Relaxed crystal structures

Eu3Ti2O5 (Immm), relaxed in r2SCAN:
{"group": "Immm", "cell": {"a": 3.527, "b": 3.931, "c": 20.483}, "sites": [["Eu", "2a", 0, 0, 0], ["Eu", "4i", 0, 0, 0.1861], ["Ti", "4i", 0, 0, 0.403], ["O", "2c", 0.5, 0.5, 0], ["O", "4i", 0, 0, 0.3064], ["O", "4j", 0.5, 0, 0.0956]]}

Ni15Ti4O24 (P-3m1), relaxed in r2SCAN:
{"group": "P-3m1", "cell": {"a": 5.878, "c": 14.31}, "sites": [["Ni", "1a", 0, 0, 0], ["Ni", "2d", "1/3", "2/3", 0.3324], ["Ni", "3e", 0.5, 0, 0], ["Ni", "3f", 0.5, 0, 0.5], ["Ni", "6i", 0.1648, 0.8352, 0.1664], ["Ti", "2c", 0, 0, 0.3758], ["Ti", "2d", "1/3", "2/3", 0.712], ["O", "2c", 0, 0, 0.2476], ["O", "2d", "1/3", "2/3", 0.0829], ["O", "2d", "1/3", "2/3", 0.583], ["O", "6i", 0.1511, 0.8489, 0.925], ["O", "6i", 0.1709, 0.8291, 0.4176], ["O", "6i", 0.4956, 0.5044, 0.2468]]}

Ni15Ti4O24 (Cm), relaxed in r2SCAN:
{"group": "Cm", "cell": {"a": 10.165, "b": 5.899, "c": 14.332, "beta": 89.89}, "sites": [["Ni", "2a", 0, 0, 0], ["Ni", "2a", 0.4998, 0, 0.4995], ["Ni", "2a", 0.828, 0, 0.6695], ["Ti", "2a", 0.6557, 0, 0.338], ["Ti", "2a", 0.3368, 0, 0.6588], ["Ti", "2a", 0.8308, 0, 0.1719], ["Ti", "2a", 0.1658, 0, 0.8381], ["Ni", "4b", 0.2514, 0.2519, 0.002], ["Ni", "4b", 0.5818, 0.2494, 0.1635], ["Ni", "4b", 0.9153, 0.2518, 0.333], ["Ni", "4b", 0.2464, 0.2441, 0.4928], ["Ni", "4b", 0.5822, 0.2485, 0.6658], ["Ni", "4b", 0.9184, 0.2536, 0.8376], ["O", "2a", 0.1509, 0, 0.0733], ["O", "2a", 0.5088, 0, 0.2508], ["O", "2a", 0.8216, 0, 0.4091], ["O", "2a", 0.174, 0, 0.5899], ["O", "2a", 0.4869, 0, 0.7465], ["O", "2a", 0.8509, 0, 0.924], ["O", "2a", 0.6779, 0, 0.0856], ["O", "2a", 0.9914, 0, 0.2429], ["O", "2a", 0.3415, 0, 0.421], ["O", "2a", 0.6663, 0, 0.5855], ["O", "2a", 0.0013, 0, 0.7517], ["O", "2a", 0.3225, 0, 0.9109], ["O", "4b", 0.4214, 0.2877, 0.0768], ["O", "4b", 0.7501, 0.2219, 0.2463], ["O", "4b", 0.0838, 0.2721, 0.4134], ["O", "4b", 0.4089, 0.2429, 0.5906], ["O", "4b", 0.7501, 0.2712, 0.7495], ["O", "4b", 0.0823, 0.2155, 0.9175]]}

Cr7TiO12 (P1), relaxed in r2SCAN:
{"group": "P1", "cell": {"a": 4.967, "b": 5.382, "c": 7.34, "alpha": 96.46, "beta": 90.37, "gamma": 89.73}, "sites": [["Cr", "1a", 0, 0, 0], ["Cr", "1a", -0.0034, 0.0001, 0.5001], ["Cr", "1a", -0.0022, 0.3862, 0.804], ["Cr", "1a", 0.4968, 0.8874, 0.3088], ["Cr", "1a", 0.4991, 0.8893, 0.8069], ["Cr", "1a", 0.4971, 0.5002, 0.5046], ["Cr", "1a", 0.5005, 0.5018, 0.9969], ["Ti", "1a", -0.0046, 0.3891, 0.2978], ["O", "1a", 0.161, 0.3458, 0.0515], ["O", "1a", 0.152, 0.0395, 0.7485], ["O", "1a", 0.1938, 0.6941, 0.4042], ["O", "1a", 0.3045, 0.1942, 0.4045], ["O", "1a", 0.3445, 0.5416, 0.75], ["O", "1a", 0.3467, 0.8476, 0.0569], ["O", "1a", 0.6522, 0.8463, 0.5581], ["O", "1a", 0.6495, 0.5376, 0.2514], ["O", "1a", 0.6931, 0.1945, 0.903], ["O", "1a", 0.8069, 0.6937, 0.903], ["O", "1a", 0.8418, 0.3446, 0.5589], ["O", "1a", 0.8461, 0.0288, 0.2473]]}
